Relaxed structures from a DFT study of these cases:
- a regular C-C bond with added 2 H near the interface of SiO2 on the polar faces of 4H-SiC (model 4)
- a regular C-C bond near the interface of SiO2 on the polar faces of 4H-SiC (model 4)

They can include metastable forms and reference structures, such as a clean host or a free molecule. Learned potentials proposed many of the starting structures, and made any amorphous part.

A periodic cell (C92H10O62Si118, charge -2), relaxed in r2SCAN:
282
Lattice="11.0972 0 0 -0.4268 11.089 0 -0.2095 -0.4619 25.8273" pbc="T T T"
C 10.216 9.216 0.543
C 8.886 4.123 0.632
C 1.649 0.396 0.702
C 9.74 1.125 0.709
C 6.713 1.918 0.675
C 0.764 3.331 0.7
C 7.181 9.962 0.683
C 4.184 10.667 0.73
C 3.771 2.576 0.82
C 5.922 4.717 0.801
C 2.949 5.536 0.767
C -0.041 6.282 0.751
C 8.047 7.034 0.781
C 5.074 7.739 0.817
C 2.186 8.562 0.753
Si 6.319 0.152 1.256
Si 0.353 1.61 1.343
Si 8.452 2.373 1.296
Si 10.596 4.572 1.339
Si 1.683 6.79 1.303
Si 9.772 7.523 1.307
Si 0.809 9.748 1.308
Si 8.923 10.461 1.259
Si 3.353 0.844 1.376
Si 2.482 3.82 1.354
Si 7.628 5.306 1.369
Si 4.646 6.009 1.361
Si 6.774 8.24 1.385
Si 5.447 3.058 1.513
Si 3.844 8.973 1.51
C 6.352 0.132 3.188
C 0.367 1.604 3.226
C 8.474 2.352 3.203
C 2.494 3.817 3.247
C 10.606 4.56 3.226
C 1.666 6.794 3.211
C 9.77 7.53 3.209
C 0.8 9.73 3.205
C 8.916 10.465 3.173
C 3.358 0.85 3.26
C 5.481 3.062 3.342
C 7.627 5.297 3.253
C 4.657 6.022 3.256
C 6.78 8.26 3.26
C 3.815 8.991 3.339
Si 9.753 1.105 3.843
Si -0.048 6.293 3.847
Si 7.206 9.991 3.848
Si 1.643 0.367 3.871
Si 6.783 1.834 3.888
Si 3.761 2.578 3.915
Si 0.787 3.329 3.871
Si 8.906 4.065 3.87
Si 5.925 4.802 3.912
Si 2.933 5.545 3.868
Si 8.065 7.028 3.874
Si 5.089 7.747 3.917
Si 2.079 8.504 3.879
Si 10.188 9.248 3.851
Si 4.233 10.731 3.9
C 9.752 1.106 5.735
C 2.93 5.548 5.748
C -0.058 6.289 5.731
C 10.184 9.249 5.737
C 7.202 9.988 5.742
C 1.647 0.371 5.752
C 6.778 1.84 5.769
C 3.772 2.584 5.782
C 0.785 3.323 5.751
C 8.902 4.061 5.75
C 5.922 4.8 5.779
C 8.056 7.024 5.752
C 5.073 7.758 5.781
C 2.069 8.51 5.753
C 4.223 10.731 5.775
Si 8.054 0.613 6.404
Si 5.066 1.362 6.423
Si 2.065 2.096 6.406
Si 10.176 2.827 6.391
Si 7.2 3.566 6.412
Si 4.205 4.312 6.401
Si 1.216 5.054 6.372
Si 9.333 5.789 6.383
Si 6.347 6.523 6.405
Si 3.352 7.275 6.392
Si 0.361 8.014 6.389
Si 8.479 8.752 6.386
Si 5.499 9.492 6.408
Si 2.504 10.235 6.401
Si 10.61 10.972 6.387
C 1.209 5.053 8.25
C -0.059 -0.11 8.279
C 8.046 0.612 8.298
C 5.061 1.362 8.314
C 2.062 2.107 8.292
C 10.165 2.824 8.282
C 7.194 3.564 8.303
C 4.196 4.31 8.281
C 9.322 5.782 8.266
C 6.33 6.516 8.279
C 3.344 7.281 8.266
C 0.359 8.016 8.273
C 8.471 8.75 8.273
C 5.492 9.491 8.3
C 2.502 10.237 8.284
Si 1.659 0.381 8.929
Si 9.751 1.099 8.939
Si 3.771 2.592 8.939
Si 0.767 3.339 8.904
Si 8.902 4.065 8.929
Si 5.901 4.789 8.925
Si 2.915 5.556 8.885
Si -0.064 6.282 8.89
Si 8.034 7.014 8.888
Si 5.054 7.755 8.912
Si 2.07 8.514 8.917
Si 10.183 9.257 8.908
Si 7.204 9.978 8.937
Si 4.207 10.723 8.948
Si 6.771 1.844 8.953
C 2.907 5.564 10.737
C 8.026 7.007 10.746
C 1.678 0.399 10.806
C 9.756 1.095 10.838
C 6.779 1.839 10.847
C 3.759 2.61 10.833
C 0.747 3.353 10.777
C 8.901 4.07 10.824
C 5.891 4.769 10.809
C -0.058 6.289 10.754
C 5.06 7.746 10.78
C 2.087 8.526 10.784
C 10.2 9.266 10.779
C 7.218 9.973 10.826
C 4.223 10.722 10.832
Si 9.75 7.524 11.318
Si 0.379 1.618 11.424
Si 2.444 3.865 11.383
Si 7.59 5.286 11.415
Si 4.605 6.025 11.393
Si 1.645 6.81 11.405
Si 6.766 8.246 11.419
Si 0.824 9.761 11.443
Si 6.365 0.1 11.488
Si 3.393 0.884 11.485
Si 8.496 2.345 11.483
Si 5.464 3.04 11.493
Si 10.594 4.608 11.487
Si 3.799 8.976 11.485
Si 8.924 10.447 11.515
C 9.722 7.531 13.113
C 2.307 3.978 13.218
C 0.403 1.643 13.284
C 7.53 5.264 13.294
C 4.582 5.995 13.265
C 1.639 6.822 13.252
C 6.803 8.222 13.303
C 3.875 8.931 13.327
C 0.847 9.834 13.298
C 6.411 0.101 13.389
C 3.526 0.892 13.417
C 8.55 2.353 13.4
C 5.467 2.925 13.43
H 3.044 3.27 13.533
C 10.547 4.66 13.473
C 8.934 10.424 13.516
Si 8.098 7.005 13.8
Si 1.737 0.437 13.917
Si 0.725 3.382 13.943
Si 5.793 4.741 13.913
Si 2.847 5.606 13.862
Si 5.106 7.689 13.884
Si 4.266 10.589 13.932
Si 9.839 1.094 13.984
Si 6.883 1.815 14.001
Si 8.832 4.128 14.007
Si -0.059 6.534 13.965
Si 10.32 9.101 13.978
Si 7.183 9.911 14.041
C 4.322 2.065 14.189
Si 1.874 8.469 14.224
H 3.662 2.702 14.773
H 4.821 1.57 15.027
C 0.106 7.974 15.224
O 8.355 6.96 15.424
O 5.634 4.888 15.546
O 2.82 5.412 15.496
O 5.373 7.503 15.523
O 1.586 0.584 15.567
O 10.09 1.184 15.63
O 7.067 1.882 15.647
O 0.797 3.122 15.6
O 8.587 4.34 15.649
O 4.311 10.498 15.589
O 6.857 9.82 15.692
Si 0.477 1.616 16.164
H 0.187 8.059 16.295
Si 8.425 5.741 16.479
Si 5.596 6.219 16.493
Si 5.518 10.121 16.588
Si 2.897 5.506 17.089
Si 6.771 1.792 17.22
O 7.019 6.014 17.311
O 9.742 5.749 17.419
O 6.263 0.307 17.538
O 1.437 6.086 17.534
O 4.291 6.288 17.47
O 5.56 2.813 17.552
O 0.553 1.544 17.765
O 4.966 9.131 17.786
O 3.225 4.106 17.861
O 8.032 1.97 18.244
Si -0.04 6.214 18.206
Si 4.501 3.423 18.599
O -0.355 7.765 18.59
O 10.519 10.408 19.114
Si 0.259 0.904 19.206
Si 4.604 9.619 19.293
O 3.937 -0.273 19.394
O 3.786 2.29 19.466
O 0.043 5.253 19.54
O 5.425 4.308 19.629
Si -0.01 8.972 19.601
O 1.592 9.019 19.75
O 10.143 1.785 19.846
Si 8.524 1.964 19.797
O 5.934 10.066 20.045
O 1.615 0.95 20.097
Si 3.234 0.965 20.148
O 2.267 6.478 20.224
O 4.042 8.383 20.194
O 7.944 3.38 20.386
Si 2.54 8.033 20.61
Si 1.087 5.472 20.733
O 7.994 0.77 20.776
Si 6.455 3.896 20.821
O 8.23 9.259 20.924
O 10.581 8.539 21.085
Si 7.072 10.36 21.102
O 1.8 4.165 21.383
O 5.814 2.616 21.571
O 3.685 1.061 21.719
O 8.601 6.754 21.718
O 6.555 5.154 21.835
Si 9.162 8.272 21.788
O 0.4 6.2 22.01
O 2.156 8.221 22.193
Si 4.583 2.159 22.49
O 6.575 10.085 22.623
Si 7.501 6.108 22.727
O 3.776 3.499 22.919
Si 2.439 4.371 22.878
Si 1.396 7.035 23.015
O 2.616 5.952 23.279
O 6.641 7.379 23.349
O 9.191 8.578 23.393
Si 6.255 8.944 23.734
O 5.212 1.549 23.862
O 8.239 5.172 23.867
O 4.646 9.037 23.937
O 7.653 2.552 24.036
O 2.975 -0.339 24.132
O 1.003 1.438 24.099
O 10.122 3.251 24.081
O 1.467 3.932 24.065
O -0.011 10.066 24.065
O 0.332 7.474 24.156
Si 10.378 8.688 24.51
Si 8.654 3.731 24.572
Si 1.48 0.01 24.679
Si 0.475 2.849 24.687
Si 6.271 2.279 24.853
Si 3.472 9.63 24.869
O 7.048 9.446 25.053
O 5.74 3.84 25.205
O 2.457 8.333 25.182
H 9.536 0.672 25.437
H 2.775 5.083 25.505
H -0.255 5.804 25.484
H 7.797 6.575 25.518
H 3.625 2.125 25.554
H 4.807 7.282 25.552

A periodic cell (C92H10O62Si118), relaxed in r2SCAN:
282
Lattice="11.0972 0 0 -0.4268 11.089 0 -0.2095 -0.4619 25.8273" pbc="T T T"
C 8.878 4.117 0.642
C 10.207 9.209 0.553
C 1.639 0.389 0.709
C 9.731 1.118 0.718
C 6.705 1.911 0.685
C 0.755 3.324 0.71
C 7.171 9.955 0.688
C 4.175 10.661 0.741
C 3.763 2.57 0.828
C 5.915 4.71 0.807
C 2.94 5.529 0.777
C -0.05 6.274 0.761
C 8.039 7.027 0.788
C 5.066 7.732 0.827
C 2.178 8.556 0.764
Si 6.31 0.146 1.256
Si 0.345 1.603 1.344
Si 8.444 2.367 1.296
Si 10.587 4.564 1.341
Si 1.674 6.784 1.304
Si 9.763 7.516 1.308
Si 0.798 9.743 1.309
Si 8.914 10.454 1.258
Si 3.343 0.837 1.376
Si 2.473 3.812 1.355
Si 7.621 5.3 1.37
Si 4.639 6.002 1.362
Si 6.765 8.232 1.386
Si 5.439 3.051 1.515
Si 3.837 8.967 1.515
C 6.345 0.125 3.197
C 0.358 1.595 3.234
C 8.464 2.346 3.212
C 10.596 4.554 3.235
C 1.657 6.788 3.219
C 9.758 7.522 3.216
C 0.79 9.723 3.214
C 8.907 10.458 3.183
C 3.35 0.843 3.267
C 5.471 3.056 3.35
C 2.485 3.81 3.255
C 7.618 5.291 3.261
C 4.65 6.014 3.264
C 6.771 8.253 3.268
C 3.805 8.984 3.349
Si 9.744 1.1 3.84
Si -0.059 6.289 3.845
Si 10.179 9.237 3.849
Si 7.198 9.982 3.849
Si 1.637 0.36 3.867
Si 6.774 1.829 3.888
Si 3.754 2.571 3.913
Si 0.777 3.321 3.869
Si 8.896 4.059 3.871
Si 5.919 4.795 3.912
Si 2.927 5.539 3.865
Si 8.056 7.021 3.874
Si 5.081 7.74 3.916
Si 2.07 8.497 3.882
Si 4.225 10.725 3.898
C 9.745 1.099 5.741
C -0.066 6.284 5.738
C 10.178 9.243 5.743
C 7.196 9.982 5.75
C 1.641 0.366 5.757
C 6.772 1.834 5.779
C 3.769 2.576 5.788
C 0.779 3.318 5.755
C 8.896 4.054 5.759
C 5.918 4.796 5.787
C 2.924 5.542 5.753
C 8.048 7.017 5.762
C 5.071 7.752 5.788
C 2.066 8.504 5.763
C 4.219 10.724 5.781
Si 8.049 0.607 6.407
Si 5.062 1.353 6.425
Si 2.061 2.095 6.401
Si 10.17 2.821 6.391
Si 7.196 3.56 6.413
Si 4.202 4.305 6.398
Si 1.211 5.048 6.371
Si 9.326 5.781 6.383
Si 6.342 6.518 6.413
Si 3.352 7.269 6.388
Si 0.358 8.009 6.383
Si 8.472 8.747 6.385
Si 5.496 9.486 6.409
Si 2.503 10.231 6.395
Si 10.604 10.967 6.386
C -0.058 -0.114 8.284
C 8.048 0.607 8.308
C 5.061 1.352 8.328
C 2.064 2.108 8.292
C 10.165 2.82 8.29
C 7.194 3.559 8.312
C 4.203 4.303 8.282
C 1.209 5.05 8.253
C 9.319 5.778 8.274
C 6.328 6.514 8.3
C 3.351 7.274 8.27
C 0.358 8.011 8.277
C 8.471 8.745 8.281
C 5.495 9.486 8.31
C 2.507 10.237 8.286
Si 1.658 0.387 8.91
Si 9.75 1.096 8.939
Si 3.773 2.588 8.934
Si 0.767 3.337 8.901
Si 8.901 4.059 8.931
Si 5.903 4.782 8.927
Si 2.92 5.543 8.868
Si -0.069 6.274 8.882
Si 8.035 7.011 8.896
Si 5.054 7.758 8.92
Si 2.074 8.509 8.89
Si 10.179 9.254 8.899
Si 7.206 9.974 8.94
Si 6.772 1.838 8.956
Si 4.211 10.71 8.951
C 2.915 5.547 10.723
C 1.677 0.406 10.79
C 9.752 1.091 10.847
C 3.76 2.601 10.835
C 0.746 3.351 10.78
C 8.897 4.065 10.836
C 5.89 4.765 10.819
C -0.07 6.28 10.755
C 8.028 7.005 10.765
C 5.052 7.752 10.813
C 2.074 8.515 10.765
C 10.19 9.262 10.779
C 7.215 9.968 10.841
C 6.775 1.832 10.857
C 4.218 10.702 10.859
Si 1.644 6.78 11.342
Si 9.748 7.521 11.334
Si 0.373 1.62 11.418
Si 2.444 3.853 11.38
Si 7.588 5.281 11.428
Si 4.606 6.013 11.4
Si 6.771 8.241 11.432
Si 0.813 9.774 11.378
Si 6.366 0.099 11.495
Si 3.39 0.883 11.488
Si 8.492 2.341 11.491
Si 5.462 3.033 11.501
Si 10.589 4.597 11.486
Si 3.759 8.961 11.477
Si 8.918 10.446 11.516
C 2.306 3.967 13.22
C 1.644 6.796 13.179
C 9.73 7.535 13.151
C 0.854 9.849 13.226
C 0.393 1.639 13.279
C 7.528 5.265 13.313
C 4.575 5.981 13.272
C 6.777 8.22 13.323
C 6.393 0.075 13.399
C 3.512 0.89 13.426
C 8.543 2.346 13.409
C 5.46 2.914 13.44
C 3.749 8.893 13.438
H 3.051 3.267 13.533
C 10.555 4.657 13.496
C 8.94 10.416 13.546
Si 8.091 7.001 13.828
Si 1.722 0.454 13.909
Si 5.791 4.726 13.933
Si 2.85 5.585 13.86
Si -0.029 6.513 13.937
Si 5.094 7.654 13.925
Si 1.886 8.466 13.943
Si 10.352 9.126 13.945
Si 9.833 1.1 14.003
Si 6.873 1.804 14.018
Si 0.733 3.367 13.958
Si 8.826 4.122 14.028
Si 4.246 10.602 13.977
Si 7.174 9.901 14.073
C 4.314 2.062 14.2
H 3.652 2.697 14.786
H 4.81 1.569 15.044
C 0.368 8.036 15.168
O 8.43 6.962 15.44
O 2.79 5.495 15.494
O 5.368 7.479 15.547
O 1.554 0.529 15.554
O 10.087 1.196 15.64
O 0.834 3.087 15.602
O 5.612 4.873 15.559
O 4.287 10.477 15.621
O 7.062 1.853 15.652
O 8.574 4.334 15.66
O 6.833 9.804 15.71
Si 0.481 1.592 16.187
H 0.345 8.095 16.25
Si 8.438 5.732 16.502
Si 5.587 6.193 16.526
Si 5.505 10.111 16.63
Si 2.886 5.487 17.104
Si 6.774 1.783 17.237
O 7.025 6.013 17.306
O 9.765 5.731 17.414
O 5.559 2.801 17.543
O 4.279 6.272 17.488
O 6.259 0.3 17.554
O 1.43 6.059 17.551
O 0.569 1.514 17.777
O 3.231 4.068 17.815
O 4.944 9.115 17.805
O 8.041 1.963 18.241
Si -0.039 6.2 18.242
Si 4.495 3.396 18.598
O -0.348 7.765 18.561
O 10.513 10.391 19.117
Si 0.254 0.885 19.228
Si 4.596 9.596 19.328
O 3.938 -0.291 19.417
O 3.767 2.266 19.45
O 5.412 4.29 19.621
O 0.021 5.248 19.571
Si -0.014 8.957 19.605
O 10.139 1.776 19.845
Si 8.519 1.958 19.805
O 1.588 9.005 19.756
O 5.944 10.031 20.047
O 1.608 0.928 20.115
Si 3.228 0.949 20.165
O 2.24 6.466 20.24
O 4.031 8.358 20.218
O 7.932 3.376 20.377
Si 2.524 8.019 20.633
O 7.978 0.764 20.772
Si 6.443 3.886 20.823
Si 1.069 5.458 20.768
O 8.245 9.266 20.937
O 10.575 8.493 21.074
Si 7.073 10.35 21.112
O 1.794 4.152 21.403
O 5.807 2.601 21.567
O 3.678 1.059 21.73
O 8.578 6.742 21.715
O 6.538 5.144 21.836
Si 9.156 8.253 21.791
O 0.385 6.18 22.047
O 2.136 8.212 22.211
Si 4.582 2.154 22.497
O 6.568 10.076 22.629
Si 7.482 6.098 22.729
O 3.784 3.498 22.927
Si 2.443 4.363 22.895
Si 1.389 7.021 23.039
O 2.614 5.945 23.297
O 6.629 7.37 23.359
O 9.191 8.553 23.398
Si 6.247 8.935 23.739
O 5.209 1.54 23.869
O 8.221 5.165 23.875
O 7.653 2.542 24.048
O 4.639 9.031 23.951
O 2.967 -0.344 24.142
O 0.984 1.428 24.108
O 10.12 3.262 24.09
O 1.481 3.917 24.088
O -0.021 10.054 24.073
O 0.332 7.463 24.187
Si 10.372 8.675 24.515
Si 8.647 3.729 24.574
Si 1.468 0.002 24.68
Si 0.469 2.844 24.691
Si 6.267 2.272 24.856
Si 3.464 9.625 24.876
O 7.043 9.437 25.062
O 5.734 3.831 25.215
O 2.453 8.326 25.201
H 9.529 0.666 25.445
H 2.767 5.077 25.514
H -0.263 5.794 25.494
H 7.788 6.568 25.524
H 3.618 2.119 25.562
H 4.798 7.276 25.561

A periodic cell (C92H10O62Si118, charge -2), relaxed in r2SCAN:
282
Lattice="11.0972 0 0 -0.4268 11.089 0 -0.2095 -0.4619 25.8273" pbc="T T T"
C 10.205 9.212 0.548
C 8.878 4.118 0.637
C 1.639 0.391 0.702
C 9.731 1.12 0.712
C 6.704 1.914 0.675
C 0.756 3.328 0.701
C 7.173 9.954 0.704
C 4.176 10.664 0.732
C 3.762 2.573 0.818
C 5.913 4.713 0.798
C 2.94 5.532 0.768
C -0.05 6.277 0.755
C 8.038 7.031 0.784
C 5.067 7.736 0.82
C 2.179 8.559 0.754
Si 6.31 0.149 1.258
Si 0.344 1.606 1.342
Si 8.443 2.369 1.295
Si 10.588 4.567 1.34
Si 1.674 6.787 1.302
Si 9.762 7.518 1.308
Si 0.799 9.744 1.307
Si 8.915 10.457 1.267
Si 3.343 0.841 1.373
Si 2.473 3.816 1.353
Si 7.62 5.302 1.368
Si 4.638 6.005 1.359
Si 6.765 8.233 1.396
Si 5.439 3.054 1.51
Si 3.837 8.971 1.51
C 6.344 0.131 3.189
C 0.359 1.601 3.225
C 8.464 2.35 3.203
C 2.485 3.815 3.246
C 10.597 4.559 3.228
C 1.657 6.793 3.211
C 9.759 7.527 3.209
C 0.791 9.728 3.205
C 8.909 10.464 3.18
C 3.35 0.849 3.256
C 5.471 3.062 3.339
C 7.618 5.295 3.252
C 4.65 6.02 3.256
C 6.77 8.255 3.267
C 3.805 8.99 3.339
Si 9.746 1.107 3.844
Si -0.058 6.294 3.848
Si 1.638 0.366 3.868
Si 6.773 1.836 3.889
Si 3.754 2.576 3.913
Si 0.778 3.327 3.872
Si 8.897 4.064 3.874
Si 5.919 4.801 3.912
Si 2.927 5.544 3.867
Si 8.057 7.025 3.876
Si 5.079 7.746 3.918
Si 2.071 8.502 3.884
Si 10.18 9.242 3.852
Si 7.197 9.988 3.851
Si 4.224 10.73 3.899
C 1.642 0.372 5.747
C 9.747 1.109 5.732
C 0.781 3.325 5.748
C 2.925 5.548 5.744
C -0.064 6.289 5.731
C 10.178 9.249 5.734
C 7.193 9.991 5.738
C 6.772 1.842 5.768
C 3.769 2.583 5.777
C 8.898 4.061 5.751
C 5.919 4.805 5.777
C 8.051 7.024 5.751
C 5.068 7.762 5.778
C 2.067 8.509 5.756
C 4.218 10.732 5.77
Si 11.031 -0.114 6.387
Si 8.05 0.615 6.407
Si 5.061 1.359 6.428
Si 2.063 2.101 6.407
Si 10.174 2.83 6.399
Si 7.198 3.568 6.416
Si 4.204 4.312 6.401
Si 1.214 5.053 6.378
Si 9.327 5.788 6.388
Si 6.342 6.532 6.41
Si 3.353 7.273 6.395
Si 0.358 8.015 6.387
Si 8.47 8.756 6.384
Si 5.492 9.496 6.415
Si 2.504 10.238 6.4
C -0.061 -0.104 8.269
C 8.049 0.616 8.288
C 5.061 1.359 8.31
C 2.068 2.114 8.283
C 10.172 2.831 8.29
C 7.197 3.57 8.3
C 4.207 4.311 8.27
C 1.213 5.056 8.252
C 9.32 5.789 8.268
C 6.33 6.538 8.277
C 3.353 7.277 8.268
C 0.357 8.018 8.268
C 8.465 8.759 8.263
C 5.489 9.501 8.303
C 2.506 10.243 8.279
Si 1.656 0.394 8.917
Si 9.745 1.104 8.942
Si 3.781 2.594 8.948
Si 0.78 3.342 8.921
Si 8.902 4.068 8.942
Si 5.908 4.809 8.918
Si 2.928 5.543 8.886
Si -0.066 6.28 8.888
Si 8.033 7.028 8.894
Si 5.054 7.776 8.932
Si 2.078 8.514 8.898
Si 10.17 9.263 8.89
Si 7.199 9.99 8.946
Si 6.771 1.842 8.957
Si 4.206 10.727 8.972
C 2.925 5.54 10.736
C 8.029 7.03 10.749
C 10.171 9.268 10.75
C 1.667 0.406 10.775
C 9.741 1.103 10.831
C 6.776 1.833 10.821
C 3.791 2.605 10.818
C 0.771 3.354 10.798
C 8.903 4.077 10.833
C 5.904 4.817 10.77
C -0.064 6.283 10.751
C 5.047 7.782 10.812
C 2.077 8.514 10.756
C 7.201 9.99 10.835
C 4.202 10.728 10.86
Si 1.656 6.776 11.348
Si 9.748 7.53 11.323
Si 0.796 9.764 11.343
Si 0.36 1.615 11.415
Si 2.497 3.822 11.419
Si 7.596 5.308 11.429
Si 4.622 6.038 11.399
Si 6.766 8.267 11.438
Si 6.337 0.125 11.517
Si 3.374 0.906 11.547
Si 8.466 2.351 11.5
Si 5.516 3.088 11.5
Si 10.606 4.594 11.495
Si 3.754 9.001 11.518
Si 8.905 10.459 11.512
C 9.744 7.528 13.133
C 1.672 6.758 13.18
C 0.774 9.756 13.164
C 0.331 1.618 13.265
C 5.715 3.135 13.259
C 2.412 3.878 13.283
C 7.607 5.359 13.302
C 4.61 6.022 13.267
C 6.778 8.262 13.326
C 6.359 0.121 13.413
C 3.262 0.76 13.383
C 8.524 2.357 13.403
C 10.604 4.634 13.492
C 3.742 8.942 13.456
C 8.923 10.423 13.528
H 3.174 3.187 13.653
Si 1.574 0.338 13.833
Si 8.113 7.051 13.823
Si 5.876 4.779 13.867
Si 2.904 5.549 13.855
Si -0.009 6.501 13.922
Si 5.08 7.707 13.933
Si 1.902 8.46 13.91
Si 10.328 9.099 13.929
Si 9.772 1.122 13.988
Si 6.782 1.889 13.984
Si 0.784 3.315 13.954
Si 8.845 4.135 13.998
Si 7.152 9.953 14.069
Si 4.198 10.76 14.156
H 4.398 2.314 14.617
C 3.949 1.336 14.691
C 0.37 8.029 15.151
O 8.455 7.012 15.444
O 1.326 0.328 15.486
O 5.696 4.896 15.516
O 2.821 5.505 15.498
O 9.984 1.238 15.639
H 3.3 1.254 15.557
O 7.024 1.923 15.634
O 0.857 2.998 15.596
O 8.63 4.367 15.641
O 5.421 7.492 15.553
O 6.926 9.841 15.736
O 4.305 10.05 15.693
Si 0.413 1.514 16.135
H 0.367 8.087 16.232
Si 8.478 5.76 16.472
Si 5.648 6.188 16.493
Si 5.569 10.016 16.654
Si 2.931 5.509 17.094
Si 6.718 1.777 17.19
O 7.077 6.017 17.308
O 9.809 5.764 17.396
O 6.159 0.307 17.494
O 4.346 6.246 17.48
O 5.561 2.84 17.575
O 1.489 6.121 17.561
O 0.58 1.447 17.73
O 3.206 4.101 17.865
O 5.162 9.064 17.948
O 7.98 1.894 18.247
Si 0.005 6.234 18.211
Si 4.486 3.424 18.605
O -0.319 7.789 18.577
Si 0.256 0.896 19.196
O 10.496 10.402 19.157
O 3.91 -0.293 19.354
Si 4.635 9.644 19.366
O 3.777 2.282 19.467
O 0.067 5.281 19.548
Si -0.011 8.974 19.623
O 5.388 4.312 19.657
O 10.15 1.823 19.782
Si 8.523 1.957 19.774
O 1.587 9.033 19.813
O 1.607 0.949 20.095
Si 3.228 0.948 20.13
O 5.862 10.24 20.188
O 2.289 6.502 20.266
O 4.057 8.426 20.288
O 7.928 3.376 20.352
Si 1.104 5.488 20.747
Si 2.55 8.057 20.667
O 8.095 0.78 20.831
Si 6.444 3.881 20.815
O 8.167 9.224 20.932
O 10.545 8.517 21.086
Si 7.091 10.403 21.165
O 1.81 4.172 21.385
O 5.824 2.587 21.565
O 3.689 1.034 21.704
O 8.586 6.73 21.724
Si 9.128 8.254 21.786
O 6.546 5.125 21.852
O 0.404 6.196 22.029
O 2.148 8.226 22.248
Si 4.584 2.136 22.473
Si 7.483 6.093 22.732
O 6.632 10.117 22.697
O 3.781 3.48 22.906
Si 2.449 4.36 22.879
Si 1.393 7.022 23.045
O 2.615 5.939 23.304
O 6.631 7.376 23.349
O 9.179 8.561 23.395
Si 6.265 8.942 23.752
O 5.207 1.537 23.858
O 8.224 5.17 23.884
O 4.653 9.048 23.942
O 7.65 2.546 24.043
O 2.966 -0.343 24.136
O 0.974 1.421 24.101
O 10.118 3.261 24.085
O 1.48 3.905 24.065
O -0.018 10.048 24.066
O 0.32 7.456 24.183
Si 10.364 8.674 24.511
Si 8.646 3.729 24.576
Si 1.466 -0.002 24.676
Si 0.468 2.842 24.685
Si 6.261 2.272 24.848
Si 3.468 9.628 24.868
O 7.056 9.406 25.084
O 5.729 3.833 25.204
O 2.453 8.328 25.188
H 9.527 0.664 25.44
H 2.766 5.08 25.505
H -0.266 5.797 25.488
H 7.784 6.577 25.522
H 3.616 2.124 25.552
H 4.807 7.281 25.555
